Relaxed crystal structures

Cs2AuInF6 (Fm-3m), relaxed in r2SCAN:
{"group": "Fm-3m", "cell": {"a": 9.128}, "sites": [["Cs", "8c", 0.25, 0.25, 0.25], ["Au", "4a", 0, 0, 0], ["In", "4b", 0.5, 0.5, 0.5], ["F", "24e", 0.2718, 0, 0]]}
